Relaxed point defects in TeO3 (P42/nmc)

Each is one defect in a periodic cell, named by the atoms that it adds and removes. Nearby atoms may have rearranged, and its site needn't be the most stable one. Unless it was free, the lattice is the bulk crystal's, which may come from another functional.

One O vacancy (O47Te16, charge +2), loosely relaxed in r2SCAN:
63
Lattice="0 7.274 -7.2459 7.274 0 -7.2459 -7.274 0 -7.2459" pbc="T T T"
O 0.493 6.863 -19.938
Te -0.001 3.65 -18.124
O -0.463 5.48 -17.758
O 1.822 6.899 -17.611
O -0.419 3.242 -16.305
O -4.073 5.452 -14.99
O 0.368 5.509 -14.987
O 3.27 5.511 -14.99
O 1.819 3.226 -14.888
Te -0.004 3.617 -14.493
Te -7.196 7.269 -14.5
Te -3.711 7.268 -14.5
Te -0.24 7.228 -14.449
Te 3.884 7.225 -14.449
O -1.824 4.054 -14.128
O -0.39 1.794 -14.031
O -1.945 6.725 -14.04
O 5.59 6.731 -14.033
O -4.058 4.048 -12.699
O 0.426 4.058 -12.7
O 3.209 4.054 -12.699
O -4.125 6.861 -12.693
O 0.446 6.87 -12.723
O 3.196 6.865 -12.724
O -1.819 3.263 -11.351
O 5.459 3.265 -11.351
O -1.808 0.408 -11.321
O -4.1 1.82 -11.193
O 0.452 1.818 -11.232
O 3.186 1.819 -11.23
Te -3.631 0.013 -10.855
Te 0.022 0 -10.892
Te -3.636 3.648 -10.879
Te 0 3.641 -10.88
Te 3.637 3.639 -10.879
Te -3.657 7.273 -10.892
O -0.454 5.468 -10.568
O 4.095 5.465 -10.569
O -3.171 5.476 -10.515
O -5.457 4.048 -10.42
O 1.817 4.013 -10.393
O 1.822 6.885 -10.404
O -3.219 3.243 -9.059
O -0.446 3.243 -9.063
O 4.082 3.242 -9.062
O -3.142 0.366 -9.036
O -0.224 0.513 -9.001
O 3.872 0.511 -9.001
O -5.455 0.521 -7.708
O 0.439 5.451 -7.744
O 1.818 3.082 -7.601
Te 0.013 3.645 -7.267
Te 3.622 3.644 -7.267
Te -3.633 3.615 -7.247
O -1.815 4.064 -6.884
O -3.245 1.79 -6.782
O -0.313 1.784 -6.727
O 3.928 1.781 -6.726
O 0.418 4.051 -5.453
O -1.829 0.405 -4.078
O 0.461 1.819 -3.948
Te -0.002 0.014 -3.608
O -0.493 0.365 -1.79

One Te vacancy (O48Te15, charge -6), relaxed in r2SCAN:
63
Lattice="0 7.274 -7.2459 7.274 0 -7.2459 -7.274 0 -7.2459" pbc="T T T"
O 0.423 6.834 -19.896
Te 0.033 7.231 -18.222
O -0.447 5.42 -17.658
O 1.866 6.94 -17.55
O -0.383 3.213 -16.329
O -4.019 5.422 -14.978
O 3.168 5.415 -14.974
O 0.342 5.416 -14.902
O 1.846 3.196 -14.827
Te 3.738 7.233 -14.464
Te -0.032 3.544 -14.437
O -1.862 4.203 -14.198
O -1.856 6.889 -14.19
O 5.413 6.792 -14.12
O -0.403 1.882 -13.967
O -4.07 4.065 -12.66
O 3.214 4.076 -12.665
O -4.027 6.826 -12.654
O 0.43 4.158 -12.635
O 0.338 6.903 -12.637
O 3.1 6.918 -12.64
O 5.437 3.244 -11.355
O -1.838 3.276 -11.388
O -1.851 0.378 -11.342
O 3.177 1.836 -11.254
O -4.107 1.842 -11.19
O 0.451 1.85 -11.216
Te -3.637 3.642 -10.87
Te 0 3.638 -10.87
Te 3.636 3.633 -10.87
O -3.177 5.439 -10.486
O -0.452 5.426 -10.525
O 4.107 5.433 -10.55
O -5.437 4.031 -10.385
O 1.838 3.999 -10.352
O 1.85 6.897 -10.398
O -3.1 0.357 -9.1
O -0.339 0.372 -9.103
O 4.028 0.449 -9.086
O -0.43 3.117 -9.106
O -3.214 3.198 -9.075
O 4.07 3.21 -9.08
O 0.402 5.394 -7.774
O 1.856 0.387 -7.551
O -5.414 0.482 -7.62
O 1.861 3.072 -7.543
Te -3.738 0.043 -7.276
Te 0.032 3.732 -7.304
Te 0 0.001 -7.247
Te -3.637 3.638 -7.247
Te 3.637 3.638 -7.247
O -1.847 4.08 -6.914
O -3.169 1.86 -6.766
O -0.342 1.859 -6.839
O 4.019 1.853 -6.762
O 0.382 4.062 -5.411
O -1.867 0.336 -4.19
O 0.447 1.855 -4.082
Te -3.637 0 -3.624
Te 3.636 0 -3.624
Te 0 3.638 -3.624
Te -0.033 0.044 -3.519
O -0.423 0.441 -1.844

One Te vacancy (O48Te15, charge -5, atomic moments summing to 0.8 μB), relaxed in r2SCAN:
63
Lattice="0 7.274 -7.2459 7.274 0 -7.2459 -7.274 0 -7.2459" pbc="T T T"
O 0.387 6.858 -19.914
Te 0.023 7.239 -18.209
O -0.446 5.425 -17.67
O 1.858 6.933 -17.574
O -0.386 3.214 -16.327
O -4.026 5.425 -14.974
O 3.2 5.423 -14.976
O 0.349 5.421 -14.91
O 1.842 3.202 -14.833
Te 3.732 7.243 -14.469
Te -0.025 3.557 -14.447
O -1.854 4.183 -14.194
O -1.856 6.883 -14.181
O 5.444 6.808 -14.138
O -0.383 1.862 -13.99
O -4.065 4.062 -12.664
O 3.215 4.075 -12.67
O -4.038 6.833 -12.657
O 0.426 4.144 -12.642
O 0.349 6.897 -12.642
O 3.126 6.915 -12.649
O 5.439 3.245 -11.352
O -1.836 3.274 -11.382
O -1.851 0.382 -11.339
O -4.106 1.838 -11.191
O 0.447 1.847 -11.215
O 3.178 1.833 -11.247
Te -3.636 3.642 -10.869
Te 0 3.638 -10.87
Te 3.636 3.633 -10.871
O -3.179 5.442 -10.493
O -0.448 5.429 -10.525
O 4.107 5.437 -10.55
O -5.439 4.03 -10.389
O 1.836 4.001 -10.359
O 1.85 6.893 -10.401
O -3.126 0.361 -9.091
O -0.35 0.378 -9.097
O 4.037 0.442 -9.083
O -0.427 3.132 -9.098
O -3.215 3.2 -9.071
O 4.065 3.213 -9.076
O 0.382 5.413 -7.749
O 1.855 0.392 -7.56
O -5.445 0.468 -7.601
O 1.854 3.092 -7.547
Te -3.733 0.033 -7.271
Te 0.024 3.719 -7.294
Te 0 0.001 -7.247
Te -3.637 3.637 -7.247
Te 3.637 3.638 -7.248
O -1.842 4.074 -6.907
O -3.2 1.852 -6.764
O -0.349 1.855 -6.831
O 4.026 1.85 -6.766
O 0.385 4.062 -5.414
O -1.858 0.343 -4.168
O 0.446 1.85 -4.072
Te -3.637 0 -3.624
Te 3.636 0 -3.624
Te 0 3.637 -3.624
Te -0.024 0.036 -3.531
O -0.389 0.419 -1.825

One interstitial O atom (O49Te16, charge -2), loosely relaxed in r2SCAN:
65
Lattice="0 7.274 -7.2459 7.274 0 -7.2459 -7.274 0 -7.2459" pbc="T T T"
O 0.475 6.91 -19.905
Te 0.001 3.648 -18.093
O -0.472 5.483 -17.832
O 1.822 6.898 -17.612
O -0.354 3.243 -16.288
O -0.265 5.531 -15.162
O 3.913 5.531 -15.164
O -3.891 5.477 -14.93
O 1.814 2.586 -14.71
Te -0.001 0.063 -14.467
Te -3.583 3.659 -14.452
Te 0.214 3.707 -14.491
Te 3.418 3.707 -14.493
O 1.819 4.872 -14.519
Te -0.03 7.272 -14.505
Te 3.673 7.269 -14.505
O -0.418 1.865 -14.044
O -1.774 3.949 -14.026
O -1.854 6.993 -13.996
O 5.496 7 -13.979
O 0.41 6.839 -12.685
O 3.226 6.839 -12.687
O -4.106 6.911 -12.658
O -4.068 4.058 -12.643
O 0.417 4.074 -12.607
O 3.227 4.071 -12.606
O -1.818 0.405 -11.326
O -1.824 3.249 -11.282
O 5.466 3.25 -11.282
O -4.094 1.822 -11.212
O 0.452 1.834 -11.221
O 3.185 1.836 -11.213
Te -3.63 0.004 -10.871
Te 0.004 0.023 -10.858
Te 3.638 0.023 -10.857
Te -3.636 3.646 -10.846
Te 0 3.647 -10.833
Te 3.641 3.647 -10.831
O -3.16 5.479 -10.586
O -0.449 5.471 -10.484
O 4.091 5.469 -10.484
O -5.455 4.018 -10.353
O 1.822 6.881 -10.431
O 1.818 3.994 -10.319
O -3.206 0.419 -9.061
O -0.4 0.533 -9.07
O 4.047 0.536 -9.069
O -3.286 3.238 -9.042
O -0.442 3.243 -9.035
O 4.084 3.248 -9.032
O -5.456 0.188 -7.724
O 0.258 5.474 -7.685
O 1.819 0.322 -7.638
O 1.823 3.267 -7.561
Te -3.635 0.061 -7.223
Te -0.051 3.661 -7.208
O -3.225 1.861 -6.792
O -1.862 3.957 -6.792
O -0.278 1.816 -6.742
O 3.907 1.81 -6.738
O 0.433 4.06 -5.397
O -1.818 0.402 -4.083
O 0.46 1.82 -3.966
Te -0.001 0.004 -3.625
O -0.429 0.417 -1.814

One interstitial O atom (O49Te16, charge -1, atomic moments summing to 0.9 μB), loosely relaxed in r2SCAN:
65
Lattice="0 7.274 -7.2459 7.274 0 -7.2459 -7.274 0 -7.2459" pbc="T T T"
O 0.473 6.916 -19.898
Te 0.006 3.657 -18.102
O -0.471 5.484 -17.812
O 1.822 6.911 -17.609
O -0.347 3.214 -16.291
O -0.196 5.528 -15.115
O 3.854 5.529 -15.125
O -3.972 5.484 -14.93
O 1.821 4.622 -14.754
O 1.808 2.586 -14.577
Te -0.008 0.043 -14.457
Te -3.617 3.659 -14.468
Te 0.082 3.67 -14.484
Te 3.56 3.676 -14.488
O -0.474 1.85 -14.034
O -1.819 3.993 -14.042
O -1.856 6.95 -14.004
O 5.496 6.96 -13.972
O -4.078 4.065 -12.659
O -4.101 6.915 -12.654
O 0.414 6.852 -12.673
O 3.218 6.851 -12.676
O 0.404 4.097 -12.644
O 3.239 4.096 -12.644
O -1.818 0.412 -11.315
O -1.823 3.262 -11.298
O 5.467 3.262 -11.297
O -4.092 1.831 -11.213
O 0.45 1.846 -11.224
O 3.19 1.849 -11.221
Te -3.634 0.015 -10.861
Te -3.64 3.655 -10.859
Te 0.003 0.03 -10.848
Te 3.637 0.029 -10.848
Te -0.002 3.658 -10.848
Te 3.643 3.659 -10.848
O -3.163 5.48 -10.57
O -0.447 5.475 -10.487
O 4.087 5.475 -10.488
O -5.455 4.028 -10.37
O 1.819 4.018 -10.358
O 1.821 6.902 -10.4
O -0.399 0.528 -9.052
O 4.043 0.533 -9.053
O -3.207 0.416 -9.045
O -3.292 3.208 -9.049
O -0.442 3.26 -9.04
O 4.084 3.264 -9.039
O -5.459 0.357 -7.667
O 0.335 5.48 -7.684
O 1.821 0.238 -7.629
O 1.823 3.224 -7.597
Te -3.633 0.043 -7.217
Te -0.035 0.01 -7.24
Te 3.679 0.007 -7.241
Te -0.014 3.66 -7.222
O -3.169 1.849 -6.791
O -1.815 3.994 -6.804
O -0.278 1.824 -6.733
O 3.912 1.82 -6.733
O 0.442 4.068 -5.411
O -1.819 0.408 -4.075
O 0.457 1.829 -3.96
Te -0.001 0.014 -3.612
O -0.435 0.411 -1.796

One interstitial Te atom (O48Te17, charge +6), loosely relaxed in r2SCAN:
65
Lattice="0 7.274 -7.2459 7.274 0 -7.2459 -7.274 0 -7.2459" pbc="T T T"
O 0.533 7.052 -19.954
Te -0.033 7.18 -18.057
O -0.485 5.4 -17.753
O 1.819 6.854 -17.651
O -0.418 3.158 -16.315
O -4.065 5.411 -15.024
O 0.427 5.494 -15.024
O 3.212 5.502 -15.025
O 1.824 3.117 -14.679
Te -0.109 3.769 -14.586
Te -3.525 7.135 -14.594
O -1.856 4.117 -14.092
O -1.781 6.786 -14.091
O 5.417 6.793 -14.088
O -0.108 1.817 -13.934
Te 1.831 1.808 -13.013
O 3.104 3.843 -12.708
O 0.538 3.857 -12.706
O -4.056 4.128 -12.698
O 0.419 6.78 -12.697
O 3.21 6.784 -12.698
O -4.18 7.065 -12.707
O -1.79 0.392 -11.366
O -1.786 3.238 -11.365
O 5.428 3.239 -11.362
O -4.084 1.818 -11.319
O 0.541 1.812 -11.284
O 3.101 1.819 -11.279
Te -3.646 3.606 -10.909
Te -0.031 3.726 -10.812
Te 3.671 3.726 -10.808
Te -3.604 7.179 -10.807
O -3.148 5.399 -10.508
O -0.487 5.506 -10.503
O 4.124 5.506 -10.507
O -5.455 3.97 -10.356
O 1.819 4.053 -10.407
O 1.821 6.937 -10.357
O -3.215 0.475 -9.074
O -3.213 3.163 -9.071
O -0.432 3.181 -9.051
O -0.436 0.443 -9.049
O 4.072 0.449 -9.048
O 4.074 3.187 -9.047
O 0.425 5.404 -7.779
O 1.817 0.516 -7.625
O 1.821 3.116 -7.625
O -5.457 0.512 -7.436
Te -3.525 3.774 -7.344
Te -0.111 7.131 -7.341
Te 0.036 0.041 -7.233
Te 3.6 0.046 -7.232
Te 0.037 3.586 -7.234
Te 3.602 3.589 -7.232
O -0.472 1.815 -6.752
O -1.78 4.113 -6.843
O -3.521 1.812 -6.694
O 4.107 1.815 -6.748
O 0.426 4.118 -5.452
O -1.851 0.391 -4.118
O 0.445 1.813 -4.07
Te 0.01 0.024 -3.661
Te 3.627 0.026 -3.664
Te 0.011 3.605 -3.661
O -0.422 0.47 -1.824

One interstitial Te atom (O48Te17, charge +4), loosely relaxed in r2SCAN:
65
Lattice="0 7.274 -7.2459 7.274 0 -7.2459 -7.274 0 -7.2459" pbc="T T T"
O 0.483 7.061 -19.944
Te -0.044 7.223 -18.053
O -0.47 5.423 -17.758
O 1.822 6.881 -17.672
O -0.421 3.18 -16.335
O -4.046 5.417 -15.015
O 0.407 5.484 -15.009
O 3.226 5.491 -15.018
O 1.823 3.178 -14.746
Te -0.089 3.731 -14.58
Te -3.545 7.167 -14.591
O -1.85 4.113 -14.105
O -1.789 6.793 -14.099
O 5.427 6.792 -14.1
O -0.201 1.816 -14.022
Te 1.844 1.807 -12.98
O 3.155 3.838 -12.7
O 0.481 3.856 -12.698
O -4.064 4.127 -12.7
O 0.427 6.782 -12.698
O 3.214 6.772 -12.699
O -4.122 7.066 -12.701
O -1.817 0.376 -11.367
O -1.814 3.255 -11.368
O 5.453 3.257 -11.364
O -4.093 1.816 -11.311
O 0.448 1.814 -11.126
O 3.196 1.817 -11.135
Te -3.649 3.616 -10.912
Te -0.044 3.684 -10.811
Te 3.682 3.686 -10.805
Te -3.59 7.218 -10.804
O -3.159 5.417 -10.517
O -0.471 5.486 -10.511
O 4.11 5.485 -10.509
O -5.454 3.981 -10.369
O 1.819 4.025 -10.427
O 1.821 6.925 -10.368
O -3.212 0.455 -9.094
O -3.211 3.178 -9.094
O -0.457 0.418 -9.028
O 4.095 0.422 -9.028
O -0.456 3.213 -9.031
O 4.092 3.207 -9.028
O 0.409 5.419 -7.765
O 1.818 0.493 -7.622
O 1.819 3.139 -7.622
O -5.456 0.452 -7.498
Te -3.55 3.738 -7.344
Te -0.09 7.174 -7.338
Te 0.026 0.027 -7.233
Te 3.612 0.028 -7.233
Te 0.024 3.604 -7.235
Te 3.613 3.601 -7.234
O -1.793 4.111 -6.853
O -3.441 1.813 -6.777
O -0.444 1.817 -6.749
O 4.08 1.813 -6.744
O 0.423 4.127 -5.452
O -1.823 0.374 -4.121
O 0.453 1.815 -4.063
Te 0.014 0.014 -3.663
Te 3.624 0.014 -3.666
Te 0.014 3.618 -3.661
O -0.422 0.454 -1.846

One interstitial Te atom (O48Te17, charge +5, atomic moments summing to 0.9 μB), loosely relaxed in r2SCAN:
65
Lattice="0 7.274 -7.2459 7.274 0 -7.2459 -7.274 0 -7.2459" pbc="T T T"
O 0.502 7.064 -19.948
Te -0.043 7.202 -18.053
O -0.479 5.41 -17.753
O 1.82 6.866 -17.67
O -0.419 3.165 -16.327
O -4.056 5.414 -15.021
O 0.418 5.49 -15.02
O 3.22 5.497 -15.023
O 1.823 3.153 -14.711
Te -0.099 3.75 -14.586
Te -3.535 7.152 -14.592
O -1.853 4.116 -14.095
O -1.784 6.787 -14.094
O 5.422 6.791 -14.091
O -0.153 1.816 -13.984
Te 1.829 1.81 -13.021
O 0.504 3.846 -12.702
O 3.136 3.837 -12.703
O -4.059 4.132 -12.7
O 0.423 6.775 -12.698
O 3.211 6.775 -12.699
O -4.143 7.07 -12.703
O -1.807 0.386 -11.364
O -1.803 3.246 -11.365
O 5.444 3.247 -11.362
O -4.088 1.817 -11.32
O 0.482 1.813 -11.184
O 3.159 1.818 -11.185
Te -3.648 3.613 -10.91
Te -0.041 3.704 -10.808
Te 3.68 3.705 -10.805
Te -3.594 7.202 -10.804
O -3.153 5.409 -10.509
O -0.481 5.497 -10.505
O 4.118 5.496 -10.506
O -5.455 3.972 -10.358
O 1.819 4.04 -10.425
O 1.82 6.935 -10.358
O -3.215 0.467 -9.084
O -3.212 3.169 -9.083
O -0.45 0.431 -9.036
O 4.087 0.436 -9.036
O -0.447 3.195 -9.038
O 4.088 3.199 -9.036
O 0.417 5.41 -7.776
O 1.817 0.505 -7.627
O 1.821 3.126 -7.628
O -5.457 0.477 -7.465
Te -3.536 3.756 -7.344
Te -0.1 7.151 -7.342
Te 0.031 0.035 -7.234
Te 3.606 0.037 -7.233
Te 0.031 3.594 -7.234
Te 3.608 3.595 -7.234
O -0.466 1.816 -6.751
O -1.784 4.114 -6.846
O -3.481 1.814 -6.741
O 4.102 1.814 -6.748
O 0.426 4.128 -5.453
O -1.834 0.384 -4.119
O 0.451 1.814 -4.073
Te 0.012 0.018 -3.662
Te 3.625 0.019 -3.664
Te 0.014 3.612 -3.662
O -0.423 0.463 -1.836

One interstitial Te atom (O48Te17, charge +3, atomic moments summing to 0.9 μB), loosely relaxed in r2SCAN:
65
Lattice="0 7.274 -7.2459 7.274 0 -7.2459 -7.274 0 -7.2459" pbc="T T T"
O 0.477 7.055 -19.939
Te -0.042 7.223 -18.05
O -0.472 5.42 -17.758
O 1.822 6.881 -17.659
O -0.421 3.183 -16.338
O -4.048 5.412 -15.02
O 0.41 5.489 -15.015
O 3.228 5.496 -15.023
O 1.82 3.184 -14.748
Te -0.091 3.733 -14.58
Te -3.543 7.165 -14.59
O -1.855 4.12 -14.104
O -1.782 6.786 -14.099
O 5.421 6.788 -14.103
O -0.207 1.817 -14.03
Te 1.842 1.807 -12.994
O 3.161 3.845 -12.695
O 0.475 3.858 -12.694
O -4.067 4.126 -12.701
O 0.431 6.782 -12.698
O 3.211 6.776 -12.7
O -4.116 7.062 -12.695
O -1.817 0.375 -11.367
O -1.815 3.255 -11.372
O 5.455 3.258 -11.363
O -4.094 1.816 -11.314
O 0.444 1.816 -11.122
O 3.199 1.815 -11.13
Te -3.647 3.616 -10.913
Te -0.042 3.685 -10.807
Te 3.68 3.686 -10.802
Te -3.593 7.218 -10.801
O -3.157 5.414 -10.517
O -0.476 5.49 -10.513
O 4.112 5.488 -10.51
O -5.453 3.98 -10.371
O 1.818 4.025 -10.415
O 1.82 6.926 -10.371
O -3.213 0.451 -9.097
O -3.211 3.18 -9.099
O -0.462 0.42 -9.023
O 4.099 0.425 -9.025
O -0.46 3.21 -9.027
O 4.098 3.205 -9.023
O 0.407 5.414 -7.77
O 1.816 0.497 -7.618
O 1.821 3.135 -7.618
O -5.454 0.445 -7.501
Te -3.546 3.741 -7.344
Te -0.093 7.171 -7.339
Te 0.025 0.027 -7.233
Te 3.612 0.029 -7.234
Te 0.025 3.603 -7.235
Te 3.614 3.601 -7.234
O -1.786 4.114 -6.856
O -3.436 1.814 -6.786
O -0.44 1.816 -6.742
O 4.076 1.814 -6.738
O 0.426 4.124 -5.452
O -1.822 0.373 -4.125
O 0.455 1.815 -4.064
Te 0.011 0.014 -3.664
Te 3.626 0.014 -3.666
Te 0.012 3.618 -3.662
O -0.423 0.452 -1.852

O in place of one Te atom (O49Te15, charge +2, atomic moments summing to 1.8 μB), loosely relaxed in r2SCAN:
64
Lattice="0 7.274 -7.2459 7.274 0 -7.2459 -7.274 0 -7.2459" pbc="T T T"
O 0.353 7.118 -20.06
Te 0.007 3.618 -18.075
O -0.458 5.453 -17.863
O 1.814 6.852 -17.663
O -0.407 3.154 -16.266
O -3.979 5.389 -15.003
O 0.405 5.367 -15.017
O 3.29 5.412 -15.026
O 1.844 3.092 -14.81
Te -3.642 7.242 -14.554
Te 3.529 7.253 -14.572
Te 0.046 3.58 -14.455
Te -0.05 7.124 -14.499
O 5.612 6.879 -14.412
O -1.778 3.949 -14.097
O -1.846 6.699 -14.122
O -0.361 1.731 -13.857
O 0.823 1.011 -13.366
O -4.031 4.019 -12.701
O 0.469 4.048 -12.654
O 3.26 4.041 -12.699
O 0.456 6.764 -12.709
O 3.367 6.776 -12.749
O -4.118 6.861 -12.733
O -1.794 0.37 -11.386
O -4.072 1.796 -11.267
O 3.199 1.806 -11.276
O -1.774 3.233 -11.303
O 5.489 3.225 -11.338
O 0.503 1.834 -11.003
Te -3.617 3.61 -10.883
Te 3.65 3.615 -10.878
Te -3.654 7.25 -10.935
Te 0.012 7.237 -10.938
Te 3.666 7.256 -10.9
Te -0.004 0.016 -10.821
Te 0.031 3.649 -10.847
O -3.173 5.437 -10.564
O 4.099 5.431 -10.534
O -0.437 5.462 -10.484
O -5.45 3.994 -10.402
O 1.837 4.032 -10.382
O 1.826 6.87 -10.44
O -3.136 0.369 -9.108
O 4.007 0.408 -9.108
O -3.214 3.186 -9.066
O 4.051 3.157 -9.067
O -0.459 0.385 -9.018
O -0.461 3.373 -8.979
O -0.993 6.504 -8.245
O -5.428 0.282 -7.821
O 1.734 0.432 -7.614
O 1.776 3.226 -7.65
Te -3.613 3.585 -7.252
Te 3.665 3.605 -7.26
Te -0.031 3.37 -7.155
O -1.76 4.105 -6.858
O -3.18 1.783 -6.8
O 3.963 1.758 -6.788
O -0.433 1.647 -6.663
O 0.471 4.028 -5.459
O -1.811 0.361 -4.126
O 0.477 1.78 -3.908
O -0.536 0.378 -1.714

O in place of one Te atom (O49Te15, charge +4, atomic moments summing to 1.7 μB), loosely relaxed in r2SCAN:
64
Lattice="0 7.274 -7.2459 7.274 0 -7.2459 -7.274 0 -7.2459" pbc="T T T"
O 0.441 7.11 -20.055
Te 0.004 3.633 -18.1
O -0.455 5.479 -17.887
O 1.826 6.862 -17.659
O -0.428 3.138 -16.271
O 0.477 5.409 -15.116
O 3.262 5.391 -15
O -4.028 5.457 -14.982
O 1.785 3.036 -14.812
Te 0.119 7.188 -14.586
Te 0.025 3.688 -14.496
Te -3.383 7.165 -14.46
Te 3.635 7.228 -14.542
O -1.793 4.003 -14.106
O -1.649 6.658 -14.094
O 5.593 6.662 -14.102
O -0.42 1.714 -13.684
O 0.717 0.997 -13.436
O 0.605 6.74 -12.826
O -4.049 4.018 -12.689
O 3.207 4.005 -12.688
O 0.445 4.063 -12.683
O -4.06 6.812 -12.723
O 3.318 6.799 -12.718
O -1.792 0.417 -11.311
O 5.482 3.229 -11.312
O -1.782 3.261 -11.312
O -4.067 1.788 -11.23
O 3.213 1.792 -11.226
O 0.499 1.847 -11.066
Te 0.053 7.235 -11.131
Te -3.624 3.607 -10.866
Te 3.641 3.625 -10.867
Te 3.662 7.243 -10.905
Te -3.615 7.254 -10.872
Te 0.007 0.034 -10.806
Te 0.017 3.675 -10.848
O -3.174 5.434 -10.554
O 4.116 5.443 -10.497
O -0.444 5.523 -10.52
O 1.82 6.835 -10.51
O -5.461 3.986 -10.388
O 1.822 4.04 -10.385
O 4.193 0.364 -9.081
O -3.397 0.44 -9.014
O -0.5 0.419 -9.031
O -3.224 3.169 -9.047
O 4.038 3.197 -9.045
O -0.493 3.411 -8.992
O -6.215 0.592 -8.536
O -1.077 6.066 -7.817
O 1.866 0.477 -7.731
O 1.768 3.269 -7.67
Te -3.666 3.582 -7.253
Te -0.047 3.422 -7.169
Te 3.636 3.584 -7.237
O 4.032 1.767 -6.777
O -1.829 3.93 -6.768
O -3.324 1.721 -6.743
O -0.375 1.654 -6.71
O 0.453 4.074 -5.471
O -1.771 0.395 -4.141
O 0.498 1.793 -3.987
O -0.104 0.426 -1.659

O in place of one Te atom (O49Te15, charge -2, atomic moments summing to 1.7 μB), loosely relaxed in r2SCAN:
64
Lattice="0 7.274 -7.2459 7.274 0 -7.2459 -7.274 0 -7.2459" pbc="T T T"
O 0.512 7.2 -20.024
O -0.447 5.486 -17.783
O 1.798 6.868 -17.754
O -0.403 3.229 -16.285
O -3.948 5.388 -14.998
O 3.146 5.383 -14.977
O 0.359 5.478 -14.955
O 1.81 3.079 -14.773
Te -3.662 7.263 -14.568
Te 0.032 3.675 -14.472
Te 3.633 7.216 -14.513
O 5.359 6.638 -14.205
O -1.822 6.832 -14.175
O -1.802 4.051 -14.127
O -0.196 0.574 -13.875
O -0.6 1.875 -13.649
O -4.044 4.031 -12.685
O 0.437 4.111 -12.655
O 3.226 4.052 -12.684
O -4.031 6.825 -12.716
O 3.119 6.892 -12.682
O 0.377 6.896 -12.644
O -1.823 0.361 -11.432
O 3.173 1.824 -11.269
O 5.465 3.249 -11.331
O -1.816 3.26 -11.342
O -4.079 1.822 -11.228
O 0.462 1.872 -11.162
Te -0.024 0.055 -10.861
Te -3.634 3.632 -10.875
Te 3.638 3.627 -10.876
Te -7.262 3.65 -10.881
Te -3.631 7.27 -10.926
Te 3.626 7.259 -10.896
Te -0.004 3.679 -10.843
O 4.113 5.433 -10.572
O -3.206 5.445 -10.508
O -0.474 5.462 -10.546
O -5.449 4.009 -10.364
O 1.832 4.016 -10.368
O 1.84 6.88 -10.419
O -3.052 0.336 -9.138
O -0.379 0.443 -9.051
O 3.961 0.413 -9.108
O -3.246 3.179 -9.069
O -0.435 3.195 -9.069
O 4.078 3.185 -9.08
O -5.369 0.416 -7.751
O 0.405 5.476 -7.755
O 1.812 0.412 -7.625
O 1.847 3.111 -7.558
Te 3.648 3.591 -7.26
Te 0.035 3.737 -7.279
Te -0.009 0.056 -7.205
Te -3.62 3.602 -7.245
O -1.831 4.085 -6.902
O -3.19 1.812 -6.793
O 4.029 1.779 -6.8
O -0.353 1.887 -6.779
O 0.402 4.145 -5.419
O -1.841 0.369 -4.166
O 0.46 1.86 -4.046
Te -0.015 0.046 -3.539
O -0.398 0.407 -1.81

O in place of one Te atom (O49Te15, charge -4), loosely relaxed in r2SCAN:
64
Lattice="0 7.274 -7.2459 7.274 0 -7.2459 -7.274 0 -7.2459" pbc="T T T"
O 0.711 6.628 -19.906
O -0.439 5.477 -17.883
O 1.846 6.967 -17.562
O -0.421 3.315 -16.407
O 0.344 5.44 -14.966
O 3.175 5.44 -14.965
O 1.816 3.207 -14.896
O -4.142 5.471 -14.929
Te -0.073 3.599 -14.511
Te 3.605 3.647 -14.524
Te 0.06 7.266 -14.46
Te 3.767 7.231 -14.423
Te -3.635 7.257 -14.422
O -1.91 4.27 -14.265
O -1.804 6.868 -14.174
O -0.521 1.952 -14.063
O 5.425 6.756 -14.012
O -6.584 7.114 -13.965
O -4.097 4.056 -12.681
O 3.195 4.062 -12.688
O 0.412 4.164 -12.702
O -3.94 6.755 -12.6
O 0.364 6.893 -12.625
O 3.083 6.909 -12.624
O 0.433 1.84 -11.385
O -1.855 3.296 -11.443
O 5.427 3.267 -11.399
O -1.849 0.424 -11.276
O -4.108 1.834 -11.183
O 3.173 1.818 -11.232
Te 0.02 0.04 -10.898
Te -3.644 3.649 -10.889
Te 3.629 3.638 -10.891
Te -0.02 3.663 -10.933
Te 3.603 7.271 -10.856
Te 3.668 0.007 -10.813
O -0.504 5.438 -10.594
O 4.105 5.449 -10.516
O 1.815 3.995 -10.407
O -5.456 4.053 -10.444
O -3.204 5.445 -10.444
O 1.834 6.896 -10.352
O -0.418 2.984 -9.207
O -0.392 0.336 -9.068
O -3.217 3.208 -9.093
O 4.042 3.237 -9.089
O -3.313 0.422 -9.018
O 4.064 0.448 -9.037
O 0.303 5.265 -8.032
O 1.88 0.391 -7.564
O 1.85 3.052 -7.584
Te -0.005 3.649 -7.397
Te 3.611 3.622 -7.256
O -5.504 0.7 -7.016
O -0.376 1.822 -6.862
O -1.864 4.005 -6.945
O -3.267 1.827 -6.776
O 4.011 1.848 -6.741
O 0.376 4.033 -5.521
O -1.852 0.375 -4.152
O 0.446 1.851 -4.111
Te 0.002 3.643 -3.718
Te -0.032 0.052 -3.504
O -0.349 0.466 -1.813
